Relaxed structures: CuAl with Au on 1 of 10 Cu sites and In on 2 of 10 Al sites

The cell and atoms relaxed within their starting symmetry. The learned potential PET-MAD chose the sites of any additives.

The crystal (Al8AuCu9In2), relaxed in r2SCAN:
{"group": "P-1", "cell": {"a": 6.462, "b": 6.516, "c": 8.248, "alpha": 71.65, "beta": 71.35, "gamma": 66.44}, "sites": [["Al", "2i", 0.1532, 0.5365, 0.0698], ["Al", "2i", 0.2529, 0.9949, 0.6855], ["Al", "2i", 0.2553, 0.9992, 0.1883], ["Al", "2i", 0.4904, 0.5046, 0.2493], ["Au", "1a", 0, 0, 0], ["Cu", "1b", 0, 0, 0.5], ["Cu", "2i", 0.282, 0.2429, 0.875], ["Cu", "2i", 0.2919, 0.227, 0.3674], ["Cu", "2i", 0.445, 0.7871, 0.4408], ["Cu", "2i", 0.4549, 0.7619, 0.9452], ["In", "2i", 0.1482, 0.5441, 0.5847]]}
